Relaxed surfaces of MoAl2 (Cmcm)

Miller indices refer to the conventional cell with roughly a = 3.7 Å, b = 13.4 Å, c = 3.7 Å. A slab's termination, or an adsorbate's site, needn't be the most stable one. Unless it was free, the lattice is the bulk crystal's, which may come from another functional.

A (010) slab with OH added as an adsorbate (16 Al, 1 H, 8 Mo and 1 O atoms), relaxed in RPBE with the first 16 atoms held:
26
Lattice="3.723 3.7228 0 -3.723 3.7228 0 0 0 26.1423" pbc="T T F"
Al -2.792 3.723 6.082
Al 0.931 3.723 6.082
Mo -0.931 1.861 6.442
Mo -0.931 5.584 6.442
Al -0.931 3.723 8.427
Al 2.792 3.723 8.427
Al 0.931 1.861 8.45
Al 0.931 5.584 8.45
Mo -2.792 3.723 10.529
Mo 0.931 3.723 10.529
Al -0.931 1.861 10.872
Al -0.931 5.584 10.872
Al 0.931 1.861 12.77
Al 0.931 5.584 12.77
Mo -0.931 3.723 13.113
Mo 2.792 3.723 13.113
Al -0.93 1.859 15.222
Al -2.802 3.725 15.237
Al 0.941 3.723 15.23
Al -0.93 5.586 15.216
Mo 0.967 1.888 17.245
Mo 0.935 5.594 17.161
Al -0.931 3.715 17.491
Al 2.8 3.743 17.919
O 1.844 2.925 19.295
H -1.414 5.994 19.843

A (010) slab with OH added as an adsorbate (16 Al, 1 H, 8 Mo and 1 O atoms), relaxed in RPBE with the first 16 atoms held:
26
Lattice="3.723 3.7228 0 -3.723 3.7228 0 0 0 26.1423" pbc="T T F"
Al -2.792 3.723 6.082
Al 0.931 3.723 6.082
Mo -0.931 1.861 6.442
Mo -0.931 5.584 6.442
Al -0.931 3.723 8.427
Al 2.792 3.723 8.427
Al 0.931 1.861 8.45
Al 0.931 5.584 8.45
Mo -2.792 3.723 10.529
Mo 0.931 3.723 10.529
Al -0.931 1.861 10.872
Al -0.931 5.584 10.872
Al 0.931 1.861 12.77
Al 0.931 5.584 12.77
Mo -0.931 3.723 13.113
Mo 2.792 3.723 13.113
Al -0.931 1.863 15.223
Al -2.779 3.724 15.243
Al 0.917 3.724 15.243
Al -0.931 5.583 15.227
Mo 0.932 1.863 17.188
Mo 0.929 5.585 17.188
Al 2.792 3.726 17.522
Al -0.931 3.72 18.06
O -0.931 3.436 19.8
H -0.931 4.129 20.476

A (010) slab (16 Al and 8 Mo atoms), relaxed in RPBE with the first 16 atoms held:
24
Lattice="3.723 3.7228 0 -3.723 3.7228 0 0 0 26.1423" pbc="T T F"
Al -2.792 3.723 6.082
Al 0.931 3.723 6.082
Mo -0.931 1.861 6.442
Mo -0.931 5.584 6.442
Al -0.931 3.723 8.427
Al 2.792 3.723 8.427
Al 0.931 1.861 8.45
Al 0.931 5.584 8.45
Mo -2.792 3.723 10.529
Mo 0.931 3.723 10.529
Al -0.931 1.861 10.872
Al -0.931 5.584 10.872
Al 0.931 1.861 12.77
Al 0.931 5.584 12.77
Mo -0.931 3.723 13.113
Mo 2.792 3.723 13.113
Al -0.932 1.86 15.197
Al -2.791 3.723 15.215
Al 0.93 3.722 15.215
Al -0.93 5.585 15.196
Mo 0.931 1.861 17.199
Mo 0.931 5.584 17.199
Al -0.931 3.722 17.573
Al 2.792 3.722 17.572
